Relaxed surfaces of AgPt2 (P-3m1)

Miller indices refer to the conventional cell with roughly a = 2.8 Å, c = 7.0 Å. A slab's termination, or an adsorbate's site, needn't be the most stable one. Unless it was free, the lattice is the bulk crystal's, which may come from another functional.

A (0001) slab with H added as an adsorbate (Ag14HPt28), relaxed in r2SCAN with the first 21 atoms held:
43
Lattice="-1.3847 7.1952 0 -6.9236 2.3984 0 0 0 26.2777" pbc="T T F"
Pt -1.385 0.799 5.954
Pt -5.539 3.198 5.954
Pt -2.769 3.198 5.954
Pt -6.924 5.596 5.954
Pt -4.154 5.596 5.954
Pt -1.385 5.596 5.954
Pt -5.539 7.995 5.954
Ag 0 0 8.321
Ag -4.154 2.398 8.321
Ag -1.385 2.398 8.321
Ag -5.539 4.797 8.321
Ag -2.769 4.797 8.321
Ag -6.924 7.195 8.321
Ag -4.154 7.195 8.321
Pt -2.769 1.599 10.711
Pt -6.924 3.997 10.711
Pt -4.154 3.997 10.711
Pt -1.385 3.997 10.711
Pt -5.539 6.396 10.711
Pt -2.769 6.396 10.711
Pt -6.924 8.794 10.711
Pt -1.387 0.798 13.048
Pt -5.537 3.197 13.048
Pt -2.771 3.196 13.047
Pt -6.924 5.599 13.048
Pt -4.155 5.599 13.047
Pt -1.382 5.596 13.047
Pt -5.539 7.995 13.066
Ag -1.384 2.4 15.421
Ag -5.538 4.796 15.421
Ag -2.769 4.797 15.418
Ag -1.386 7.195 15.421
Ag -4.154 2.396 15.456
Ag -6.922 7.197 15.456
Ag -4.156 7.196 15.456
Pt -2.72 1.627 17.836
Pt -6.924 3.997 17.781
Pt -4.154 4.026 17.791
Pt -1.41 3.983 17.791
Pt -5.539 6.339 17.836
Pt -2.744 6.381 17.791
Pt -6.973 8.822 17.836
H -5.539 7.995 18.599

A (0001) slab with H added as an adsorbate (Ag14HPt28), relaxed in r2SCAN with the first 21 atoms held:
43
Lattice="-1.3847 7.1952 0 -6.9236 2.3984 0 0 0 26.2777" pbc="T T F"
Pt -1.385 0.799 5.954
Pt -5.539 3.198 5.954
Pt -2.769 3.198 5.954
Pt -6.924 5.596 5.954
Pt -4.154 5.596 5.954
Pt -1.385 5.596 5.954
Pt -5.539 7.995 5.954
Ag 0 0 8.321
Ag -4.154 2.398 8.321
Ag -1.385 2.398 8.321
Ag -5.539 4.797 8.321
Ag -2.769 4.797 8.321
Ag -6.924 7.195 8.321
Ag -4.154 7.195 8.321
Pt -2.769 1.599 10.711
Pt -6.924 3.997 10.711
Pt -4.154 3.997 10.711
Pt -1.385 3.997 10.711
Pt -5.539 6.396 10.711
Pt -2.769 6.396 10.711
Pt -6.924 8.794 10.711
Pt -2.769 3.198 13.043
Pt -6.923 5.596 13.047
Pt -4.154 5.597 13.047
Pt -5.539 7.995 13.047
Pt -1.382 0.798 13.054
Pt -5.541 3.196 13.054
Pt -1.385 5.599 13.054
Ag -4.157 2.4 15.426
Ag -1.385 2.395 15.426
Ag -5.538 4.796 15.432
Ag -2.767 4.798 15.426
Ag -6.925 7.195 15.432
Ag -4.154 7.196 15.432
Ag 0 0 15.471
Pt -2.792 1.612 17.789
Pt -4.131 4.011 17.789
Pt -1.385 3.971 17.789
Pt -6.925 4.051 17.839
Pt -5.539 6.396 17.791
Pt -2.815 6.367 17.839
Pt -6.876 8.769 17.839
H 0 0 18.613

A (0001) slab with H added as an adsorbate (Ag14HPt28), relaxed in r2SCAN with the first 21 atoms held:
43
Lattice="-1.3847 7.1952 0 -6.9236 2.3984 0 0 0 26.2777" pbc="T T F"
Pt -1.385 0.799 5.954
Pt -5.539 3.198 5.954
Pt -2.769 3.198 5.954
Pt -6.924 5.596 5.954
Pt -4.154 5.596 5.954
Pt -1.385 5.596 5.954
Pt -5.539 7.995 5.954
Ag 0 0 8.321
Ag -4.154 2.398 8.321
Ag -1.385 2.398 8.321
Ag -5.539 4.797 8.321
Ag -2.769 4.797 8.321
Ag -6.924 7.195 8.321
Ag -4.154 7.195 8.321
Pt -2.769 1.599 10.711
Pt -6.924 3.997 10.711
Pt -4.154 3.997 10.711
Pt -1.385 3.997 10.711
Pt -5.539 6.396 10.711
Pt -2.769 6.396 10.711
Pt -6.924 8.794 10.711
Pt -6.924 5.598 13.043
Pt -4.155 5.598 13.043
Pt -1.383 5.598 13.05
Pt -1.387 0.8 13.05
Pt -5.536 3.197 13.052
Pt -2.772 3.196 13.051
Pt -5.539 7.997 13.063
Ag 0 0.001 15.431
Ag -1.387 2.4 15.426
Ag -5.539 4.795 15.416
Ag -2.769 4.796 15.42
Ag -6.923 7.198 15.441
Ag -4.154 7.196 15.445
Ag -4.154 2.394 15.472
Pt -6.94 4.011 17.784
Pt -4.153 4.042 17.788
Pt -1.384 4 17.795
Pt -5.54 6.359 17.789
Pt -2.749 6.386 17.79
Pt -2.721 1.603 17.866
Pt -6.969 8.795 17.866
H -4.153 1.617 18.818

A (0001) slab with H added as an adsorbate (Ag14HPt28), relaxed in r2SCAN with the first 21 atoms held:
43
Lattice="-1.3847 7.1952 0 -6.9236 2.3984 0 0 0 26.2777" pbc="T T F"
Pt -1.385 0.799 5.954
Pt -5.539 3.198 5.954
Pt -2.769 3.198 5.954
Pt -6.924 5.596 5.954
Pt -4.154 5.596 5.954
Pt -1.385 5.596 5.954
Pt -5.539 7.995 5.954
Ag 0 0 8.321
Ag -4.154 2.398 8.321
Ag -1.385 2.398 8.321
Ag -5.539 4.797 8.321
Ag -2.769 4.797 8.321
Ag -6.924 7.195 8.321
Ag -4.154 7.195 8.321
Pt -2.769 1.599 10.711
Pt -6.924 3.997 10.711
Pt -4.154 3.997 10.711
Pt -1.385 3.997 10.711
Pt -5.539 6.396 10.711
Pt -2.769 6.396 10.711
Pt -6.924 8.794 10.711
Pt -2.769 3.198 13.046
Pt -4.155 5.596 13.046
Pt -1.385 5.597 13.046
Pt -5.539 7.995 13.047
Pt -1.384 0.8 13.059
Pt -5.54 3.198 13.059
Pt -6.923 5.595 13.059
Ag -6.922 2.4 15.442
Ag -4.155 2.4 15.429
Ag -1.384 2.397 15.442
Ag -5.541 4.797 15.442
Ag -2.769 4.797 15.42
Ag -6.924 7.193 15.429
Ag -4.152 7.196 15.429
Pt -2.779 1.59 17.792
Pt -4.145 4.008 17.791
Pt -1.398 4 17.791
Pt -5.542 6.408 17.792
Pt -2.765 6.383 17.791
Pt -6.911 8.791 17.792
Pt -6.924 3.997 17.926
H -6.924 3.997 19.453

A (0001) slab with O2H added as an adsorbate (Ag14HO2Pt28), relaxed in r2SCAN with the first 21 atoms held:
45
Lattice="-1.3847 7.1952 0 -6.9236 2.3984 0 0 0 26.2777" pbc="T T F"
Pt -1.385 0.799 5.954
Pt -5.539 3.198 5.954
Pt -2.769 3.198 5.954
Pt -6.924 5.596 5.954
Pt -4.154 5.596 5.954
Pt -1.385 5.596 5.954
Pt -5.539 7.995 5.954
Ag 0 0 8.321
Ag -4.154 2.398 8.321
Ag -1.385 2.398 8.321
Ag -5.539 4.797 8.321
Ag -2.769 4.797 8.321
Ag -6.924 7.195 8.321
Ag -4.154 7.195 8.321
Pt -2.769 1.599 10.711
Pt -6.924 3.997 10.711
Pt -4.154 3.997 10.711
Pt -1.385 3.997 10.711
Pt -5.539 6.396 10.711
Pt -2.769 6.396 10.711
Pt -6.924 8.794 10.711
Pt -2.765 3.194 13.046
Pt -1.386 5.603 13.047
Pt -5.539 7.995 13.042
Pt -1.383 0.799 13.058
Pt -5.541 3.199 13.062
Pt -6.924 5.593 13.061
Pt -4.16 5.593 13.05
Ag -4.153 2.402 15.421
Ag -2.77 4.796 15.401
Ag -6.927 7.198 15.416
Ag -4.154 7.197 15.42
Ag -6.922 2.41 15.458
Ag -1.378 2.393 15.451
Ag -5.547 4.797 15.459
Pt -2.785 1.587 17.783
Pt -4.138 4.012 17.782
Pt -1.409 4.015 17.772
Pt -5.549 6.423 17.782
Pt -2.775 6.366 17.78
Pt -6.904 8.789 17.779
Pt -6.926 4.004 17.948
O -6.943 3.98 19.919
O -1.309 1.437 20.451
H -2.81 7.665 20.463

A (0001) slab with O2H added as an adsorbate (Ag14HO2Pt28), relaxed in r2SCAN with the first 21 atoms held:
45
Lattice="-1.3847 7.1952 0 -6.9236 2.3984 0 0 0 26.2777" pbc="T T F"
Pt -1.385 0.799 5.954
Pt -5.539 3.198 5.954
Pt -2.769 3.198 5.954
Pt -6.924 5.596 5.954
Pt -4.154 5.596 5.954
Pt -1.385 5.596 5.954
Pt -5.539 7.995 5.954
Ag 0 0 8.321
Ag -4.154 2.398 8.321
Ag -1.385 2.398 8.321
Ag -5.539 4.797 8.321
Ag -2.769 4.797 8.321
Ag -6.924 7.195 8.321
Ag -4.154 7.195 8.321
Pt -2.769 1.599 10.711
Pt -6.924 3.997 10.711
Pt -4.154 3.997 10.711
Pt -1.385 3.997 10.711
Pt -5.539 6.396 10.711
Pt -2.769 6.396 10.711
Pt -6.924 8.794 10.711
Pt -4.163 5.596 13.045
Pt -1.385 5.598 13.035
Pt -5.533 7.997 13.047
Pt -1.382 0.798 13.067
Pt -5.535 3.197 13.064
Pt -2.764 3.189 13.053
Pt -6.925 5.587 13.056
Ag -6.915 2.407 15.44
Ag -2.779 4.797 15.377
Ag -6.923 7.196 15.395
Ag -4.157 7.203 15.441
Ag -4.134 2.393 15.45
Ag -1.385 2.387 15.494
Ag -5.56 4.795 15.45
Pt -2.754 6.37 17.741
Pt -4.181 4.058 17.765
Pt -1.403 4.088 17.755
Pt -5.543 6.433 17.797
Pt -6.89 8.796 17.771
Pt -2.847 1.637 17.96
Pt -6.848 4.04 17.961
O -1.384 1.438 19.448
H -1.393 3.279 19.933
O -1.388 2.445 20.461
